Relaxed surfaces of PdGe6In14S28 (P-1)

Miller indices refer to the conventional cell with roughly a = 10.3 Å, b = 11.2 Å, c = 12.0 Å, alpha = 96.0°, beta = 113.2°, gamma = 112.0°. A slab's termination, or an adsorbate's site, needn't be the most stable one. Unless it was free, the lattice is the bulk crystal's, which may come from another functional.

A (001) slab (6 Ge, 14 In, 1 Pd and 28 S atoms), relaxed in r2SCAN with the first 19 atoms held:
49
Lattice="10.2409 0 0 -4.2012 10.3303 0 0 0 24.6268" pbc="T T F"
S 3.222 0.038 10.483
In 0.466 8.233 10.487
In 3.761 7.03 10.741
Ge 4.109 2.32 10.856
S 5.332 5.199 11.297
S 2.656 9.232 11.348
S -1.457 3.967 11.391
In 7.653 6.324 12.013
S 6.263 8.503 12.015
In 0.718 5.023 12.168
Ge 1.096 0.407 12.352
S 2.462 3.182 12.577
S -0.355 7.293 12.691
S 5.667 1.965 12.975
In 7.926 2.926 13.525
In 4.594 4.41 13.707
S 3.115 6.537 13.801
Ge 4.033 8.769 14.037
S 9.668 1.263 14.147
S -2.729 10.22 7.105
S -0.858 3.851 7.652
Ge 0.021 6.111 7.903
S 1.196 9.051 7.909
In 3.758 0.524 8.019
In 0.782 2.063 8.26
S 3.091 2.911 8.37
S 4.655 7.945 8.504
S 6.477 1.942 8.766
Ge 7.436 3.995 9.056
In 3.351 10.071 9.065
In -3.434 9.002 9.299
S -1.715 7.026 9.374
S 1.598 5.844 9.879
S 9.812 0.858 10.053
S 2.816 0.099 14.25
S 7.136 5.188 14.402
S 0.394 4.674 14.966
In 1.756 2.363 15.22
Pd 1.202 6.95 15.227
In 5.287 1.021 15.292
S 2.096 9.046 15.653
S 4.016 3.204 15.933
S 5.43 8.39 16.138
In -2.406 9.11 16.068
Ge -1.556 5.109 16.386
In 9.093 0.473 16.571
S 7.242 1.998 16.645
S -0.715 7.334 16.617
S 1.18 0.965 17.363

A (010) slab (12 Ge, 28 In, 2 Pd and 56 S atoms), relaxed in r2SCAN:
98
Lattice="10.2409 0 0 4.8364 11.1252 0 0 0 35.5046" pbc="T T F"
S 4.157 1.816 7.726
Ge 9.43 5.595 7.678
S 10.528 3.489 7.777
S 7.344 4.49 8.549
In 2.666 3.551 8.655
S 3.435 5.89 8.794
In 6.28 2.17 8.873
S 10.121 6.234 9.941
S 8.305 1.241 9.972
Ge 14.599 10.388 9.951
In 5.575 5.62 10.121
In 9.455 3.517 10.216
S 6.573 7.888 10.204
S 5.144 3.055 10.903
S 13.105 8.82 11.034
S 1.694 3.438 11.084
In 12.512 6.134 11.151
Ge 3.285 1.538 11.49
In 8.598 7.396 11.632
S 9.402 9.851 11.826
S 5.534 10.857 12.026
S 8.009 4.483 12.142
S 4.431 5.871 12.424
In 5.207 8.271 12.491
Pd 6.059 3.346 13.007
In 11.635 9.45 13.004
S 11.041 6.773 13.214
S 7.472 0.743 13.313
S 4.189 2.031 13.692
S 7.328 7.605 13.845
In 8.341 9.865 14.123
In 9.789 0.373 14.247
Ge 8.914 4.951 14.342
S 10.402 2.955 14.679
S 14.075 8.865 14.686
S 6.935 3.584 15.18
S 10.479 9.52 15.406
S 1.893 0.025 15.473
Ge 11.933 7.156 15.544
In 6.477 0.836 15.624
In 2.665 2.525 15.709
S 3.312 5 16.015
S 8.714 0.46 16.781
S 10.274 5.758 16.939
Ge 4.664 9.317 16.921
In 9.54 2.828 17.104
In 5.653 4.61 17.12
S 4.819 1.783 17.265
S 6.324 7.075 17.352
S 1.554 2.587 18.153
S 13.3 7.88 18.24
In 2.225 5.052 18.385
In 8.579 6.834 18.4
Ge 3.214 0.345 18.583
S 7.845 3.904 18.566
S 9.405 9.202 18.724
S 4.566 4.663 19.49
In 5.213 7.137 19.795
In 11.642 8.826 19.88
Ge 6.186 2.506 19.96
S 5.985 9.638 20.032
S 7.64 0.142 20.099
S 11.185 6.078 20.325
S 4.045 0.797 20.818
S 7.717 6.707 20.826
Ge 9.205 4.712 21.162
In 8.331 9.289 21.258
In 14.614 10.922 21.381
S 10.791 2.058 21.66
S 3.689 7.632 21.813
S 10.647 8.919 22.191
S 7.078 2.889 22.291
In 6.484 0.213 22.501
Pd 12.06 6.316 22.498
In 2.671 1.391 23.014
S 3.447 3.792 23.081
S 10.11 5.179 23.363
S 7.18 9.93 23.478
S 13.554 10.936 23.678
In 9.521 2.267 23.872
Ge 4.594 8.124 24.015
In 5.608 3.528 24.353
S 6.184 6.224 24.421
S 5.014 0.842 24.471
S 12.975 6.608 24.601
S 1.306 1.774 25.3
In 8.664 6.145 25.289
In 2.303 4.042 25.384
S 9.814 8.421 25.533
S 7.998 3.429 25.563
Ge 8.357 10.399 25.553
In 11.839 7.493 26.632
S 4.443 3.772 26.711
In 5.212 6.111 26.849
S 10.775 5.172 26.956
S 7.591 6.173 27.727
Ge 8.689 4.067 27.826
S 3.721 7.846 27.779

A (001) slab (6 Ge, 14 In, 1 Pd and 28 S atoms), relaxed in r2SCAN with the first 19 atoms held:
49
Lattice="10.2409 0 0 -4.2012 10.3303 0 0 0 24.8567" pbc="T T F"
In 7.926 2.926 10.738
In 4.594 4.41 10.92
S 3.115 6.537 11.013
Ge 4.033 8.769 11.249
S 9.668 1.263 11.36
S 7.072 5.206 11.59
S 2.645 0.095 11.697
S 0.383 4.67 12.075
In 1.615 2.432 12.382
Pd 1.203 6.862 12.428
In 4.993 0.962 12.475
S 2.024 9.054 12.782
S 3.963 3.298 13.16
S 5.576 8.517 13.266
S 7.181 2.13 13.497
Ge -1.626 4.955 13.607
S -0.708 7.186 13.843
In -2.187 9.313 13.937
In 8.922 0.467 14.119
S 1.538 6.226 7.277
S -0.965 10.296 7.879
Ge 4.151 2.14 8.15
In 0.696 8.495 8.275
S 5.311 5.217 8.443
In 3.656 7.004 8.415
S 2.978 9.345 8.506
S -1.533 4.011 8.563
In 0.638 4.978 9.335
In 7.537 6.271 9.331
Ge 1.22 0.186 9.515
S 6.244 8.421 9.462
S 2.494 3.178 9.772
S -0.457 7.227 10.058
S 5.639 1.947 10.161
S 0.969 1.446 14.696
S 2.864 6.496 14.798
S 4.114 0.216 15.084
Ge 5.388 3.207 15.342
S 6.403 5.302 15.394
In 5.111 7.452 15.526
In 1.769 8.745 15.521
S 3.94 9.713 16.293
S -0.572 4.378 16.351
In -1.249 6.72 16.441
S -2.904 8.506 16.413
In 1.71 5.228 16.581
Ge 2.456 1.254 16.707
S 3.371 3.427 16.978
S 0.869 7.497 17.579

A (011) slab (12 Ge, 28 In, 2 Pd and 56 S atoms), relaxed in r2SCAN with the first 48 atoms held:
98
Lattice="10.2409 0 0 0.6352 17.3823 0 0 0 28.6009" pbc="T T F"
In 8.053 0.048 11.472
In 0.792 2.507 11.514
In 6.757 7.614 11.528
In 9.801 10.075 11.616
In 2.576 12.437 11.703
In 5.63 14.88 11.653
In 6.506 11.184 12.146
In 3.452 8.74 12.196
In 9.522 13.546 12.234
In 7.654 3.731 12.335
In 2.324 16.007 12.321
In 0.393 6.19 12.377
In 4.721 1.115 12.519
S 7.951 15.338 12.906
S 2.98 2.814 13.037
S 10.185 0.335 13.116
S 5.685 9.097 13.323
S 2.871 6.415 13.394
S 8.696 11.453 13.436
S 5.061 12.881 13.441
S 6.981 1.543 13.54
S 10.003 3.946 13.479
S 6.423 5.694 13.452
S 2.062 10.469 13.523
S 1.424 13.948 13.528
S 4.499 16.374 13.58
S 9.155 7.822 13.745
Ge 4.414 4.989 14.842
Ge 1.311 2.401 14.982
Ge 9.174 17.355 15.007
Pd 7.243 7.219 15.066
Ge 2.934 12.038 15.149
Ge 5.947 14.466 15.125
Ge 10.072 9.45 15.289
S 5.331 6.617 16.386
S 2.821 0.491 16.603
S 2.183 3.97 16.609
S 7.505 12.896 16.591
S 10.622 15.448 16.551
S 9.425 1.558 16.69
S 5.791 2.985 16.695
S 1.375 8.024 16.738
S 8.063 8.745 16.679
S 4.483 10.493 16.653
S 8.801 5.342 16.808
S 4.301 14.104 17.015
S 1.265 11.625 17.095
S 7.171 16.483 17.226
S 0.848 15.103 7.106
S 3.472 16.978 7.461
Ge 9.325 16.088 7.868
Ge 3.766 1.093 8.766
Pd 1.628 16.504 8.809
Ge 6.022 11.288 9.078
Ge 10.394 6.545 9.234
S 7.679 9.607 10.208
S 10.056 15.751 10.17
S 1.524 4.81 10.282
S 4.591 7.292 10.292
S 2.023 0.573 10.436
S 8.761 2.319 10.449
S 10.645 12.117 10.436
S 6.994 13.019 10.371
S 4.157 10.798 10.55
S 3.389 14.528 10.537
S 6.217 17.181 10.499
S 8.581 5.978 10.726
S 5.515 3.426 10.901
S 1.09 8.237 10.876
In 3.866 5.148 11.326
In 3.818 8.225 17.509
In 2.562 15.82 17.567
In 9.729 13.243 17.81
In 5 0.93 17.851
In 8.023 3.228 17.886
In 0.756 5.648 18.029
In 6.879 10.715 17.99
In 1.59 1.868 18.449
In 3.49 11.846 18.482
In 6.598 14.292 18.523
In 9.526 16.867 18.54
In 4.637 4.283 18.55
In 7.747 6.862 18.581
In 0.398 9.302 18.781
S 3.185 6.254 19.223
S 5.887 8.534 19.33
S 9.002 11.056 19.363
S 1.637 16.999 19.61
S 7.548 1.393 19.744
S 3.826 2.181 19.712
S 0.161 3.579 19.67
S 8.846 14.647 19.726
S 5.562 12.339 19.79
S 6.811 4.821 19.881
S 9.888 7.178 19.866
S 2.667 9.764 19.897
Ge 4.066 7.997 20.816
Ge 8.432 3.178 21.028

A (100) slab (12 Ge, 28 In, 2 Pd and 56 S atoms), relaxed in r2SCAN with the first 54 atoms held:
98
Lattice="11.1519 0 0 -1.3911 12.0509 0 0 0 32.1116" pbc="T T F"
Ge 6.603 4.858 11.896
S 4.917 9.095 11.869
In 4.354 11.563 11.949
S 8.318 0.072 12.031
In 7.423 9.621 11.998
S 1.832 11.311 12.42
S 5.517 2.14 12.65
S 0.366 1.293 12.899
In -0.276 3.734 12.883
In 2.975 1.914 13.058
Ge 0.689 8.793 13.129
S -0.732 6.63 13.339
S 2.158 4.45 13.352
S 8.68 3.806 14.047
S 5.789 5.986 14.035
Ge 7.258 1.643 14.258
In 4.973 8.522 14.329
In 8.224 6.702 14.504
S 7.582 9.143 14.488
S 2.431 8.296 14.737
S 4.724 11.176 14.967
In 0.525 0.815 15.388
S -0.371 10.364 15.356
In 2.202 10.923 15.437
S 3.031 1.341 15.518
Ge 1.344 5.578 15.491
S 0.323 3.392 16.293
S 9.314 0.731 16.394
S 6.386 2.882 16.438
In 5.593 5.328 16.633
Ge 6.504 10.696 16.62
In 8.938 3.518 16.702
S 8.262 6.006 16.921
S 5.141 7.914 16.931
S 3.066 4.973 17.087
S 0.396 7.408 17.748
In -0.154 9.898 17.839
Pd 2.045 2.94 17.854
In 2.852 8.034 17.869
S 2.302 10.523 17.96
S 1.024 0.908 18.621
S 8.71 10.018 18.777
S 5.589 11.926 18.787
In 6.303 2.362 19.006
In 9.648 0.552 19.074
Ge 7.347 7.235 19.087
S 8.856 2.999 19.27
S 5.927 5.15 19.314
S 3.766 2.489 19.414
Ge 2.745 0.303 20.217
S 1.059 4.54 20.19
In 3.565 5.065 20.319
In 0.496 7.008 20.271
S 3.069 7.567 20.352
Ge 5.116 10.181 7.598
S 4.018 8.085 8.046
S 10.048 0.125 8.096
S -0.574 7.671 8.2
In 9.505 9.939 8.639
S 0.948 10.911 8.595
In 1.731 8.622 8.909
S 6.856 9.255 8.868
S 7.531 3.119 9.404
S 4.401 11.969 9.38
Pd 5.752 7.332 9.53
In 8.242 0.748 9.59
In 5.253 2.534 9.935
S 4.749 5.283 10.221
S 2.84 2.385 10.366
S -0.157 4.454 10.437
In 10.189 6.893 10.653
Ge 0.182 11.866 10.652
In 2.318 4.995 10.877
S 7.581 6.928 11.009
S 1.676 7.533 11.154
S 9.804 9.665 11.159
S 9.156 6.819 20.814
S 0.231 9.636 20.961
S 6.261 8.892 21.071
In 5.69 11.481 21.324
In 8.844 9.609 21.418
S 9.494 0.006 21.662
S 6.557 2.306 21.673
Ge 8.079 4.283 21.74
S 1.881 1.25 22.403
Ge 2.258 9.014 22.368
In 4.312 1.813 22.525
In 1.061 3.617 22.458
S 3.699 11.478 22.773
S 3.499 4.422 22.898
S 0.969 7.064 23.268
In 6.309 7.761 23.284
In 9.545 6.511 23.43
S 10.064 4.022 23.566
S 7.104 5.456 23.661
S 8.582 8.776 23.921
S 4.096 8.031 24.319
Ge 2.794 6.154 24.644
